Relaxed crystal structures

Sm3CuSnS7 (P63), relaxed in r2SCAN:
{"group": "P6_3", "cell": {"a": 9.92, "c": 6.258}, "sites": [["Sm", "6c", 0.1485, 0.3596, 0], ["Cu", "2a", 0, 0, 0.0987], ["Sn", "2b", "1/3", "2/3", 0.432], ["S", "2b", "1/3", "2/3", 0.8116], ["S", "6c", 0.1104, 0.2574, 0.5717], ["S", "6c", 0.0851, 0.5644, 0.2586]]}

Nd3CuSnS7 (P63), relaxed in r2SCAN:
{"group": "P6_3", "cell": {"a": 10.082, "c": 6.228}, "sites": [["Nd", "6c", 0.144, 0.3589, 0], ["Cu", "2a", 0, 0, 0.0819], ["Sn", "2b", "1/3", "2/3", 0.4293], ["S", "2b", "1/3", "2/3", 0.8097], ["S", "6c", 0.1054, 0.2546, 0.5601], ["S", "6c", 0.0876, 0.568, 0.2598]]}

Sm3AgSnS7 (P63), relaxed in r2SCAN:
{"group": "P6_3", "cell": {"a": 10.074, "c": 6.141}, "sites": [["Sm", "6c", 0.1431, 0.3614, 0], ["Ag", "2a", 0, 0, 0.1415], ["Sn", "2b", "1/3", "2/3", 0.4304], ["S", "2b", "1/3", "2/3", 0.8162], ["S", "6c", 0.115, 0.2736, 0.5599], ["S", "6c", 0.0885, 0.57, 0.2538]]}

Tm3CuGeS7 (P63), no spin, relaxed in r2SCAN:
{"group": "P6_3", "cell": {"a": 9.651, "c": 5.898}, "sites": [["Tm", "6c", 0.1432, 0.3597, 0], ["Cu", "2a", 0, 0, 0.0932], ["Ge", "2b", "1/3", "2/3", 0.4207], ["S", "2b", "1/3", "2/3", 0.7945], ["S", "6c", 0.1094, 0.262, 0.5639], ["S", "6c", 0.0952, 0.5717, 0.2582]]}

Sm3AuSnS7 (P63), relaxed in r2SCAN:
{"group": "P6_3", "cell": {"a": 10.112, "c": 6.097}, "sites": [["Sm", "6c", 0.1392, 0.3599, 0], ["Au", "2a", 0, 0, 0.0669], ["Sn", "2b", "1/3", "2/3", 0.4257], ["S", "2b", "1/3", "2/3", 0.8135], ["S", "6c", 0.1119, 0.2738, 0.5472], ["S", "6c", 0.0892, 0.5716, 0.2499]]}

Tb3AuSnS7 (P63), relaxed in r2SCAN:
{"group": "P6_3", "cell": {"a": 9.923, "c": 6.151}, "sites": [["Tb", "6c", 0.1454, 0.3616, 0], ["Au", "2a", 0, 0, 0.0902], ["Sn", "2b", "1/3", "2/3", 0.429], ["S", "2b", "1/3", "2/3", 0.8152], ["S", "6c", 0.1206, 0.278, 0.5652], ["S", "6c", 0.0867, 0.5673, 0.2478]]}

Nd3AgSnS7 (P63), no spin, relaxed in r2SCAN:
{"group": "P6_3", "cell": {"a": 10.282, "c": 6.052}, "sites": [["Nd", "6c", 0.1355, 0.36, 0], ["Ag", "2a", 0, 0, 0.0887], ["Sn", "2b", "1/3", "2/3", 0.425], ["S", "2b", "1/3", "2/3", 0.8145], ["S", "6c", 0.1069, 0.2709, 0.5389], ["S", "6c", 0.092, 0.5754, 0.2524]]}

Pm3AgSnS7 (P63), relaxed in r2SCAN:
{"group": "P6_3", "cell": {"a": 10.178, "c": 6.092}, "sites": [["Pm", "6c", 0.139, 0.3607, 0], ["Ag", "2a", 0, 0, 0.1155], ["Sn", "2b", "1/3", "2/3", 0.4276], ["S", "2b", "1/3", "2/3", 0.8155], ["S", "6c", 0.1109, 0.2724, 0.5497], ["S", "6c", 0.0903, 0.573, 0.2529]]}

Nd3CuSnS7 (P63), relaxed in PBEsol:
{"group": "P6_3", "cell": {"a": 10.074, "c": 5.93}, "sites": [["Nd", "6c", 0.1341, 0.3564, 0], ["Cu", "2a", 0, 0, 0.0367], ["Sn", "2b", "1/3", "2/3", 0.4256], ["S", "2b", "1/3", "2/3", 0.8223], ["S", "6c", 0.0974, 0.2541, 0.525], ["S", "6c", 0.0861, 0.5733, 0.2527]]}
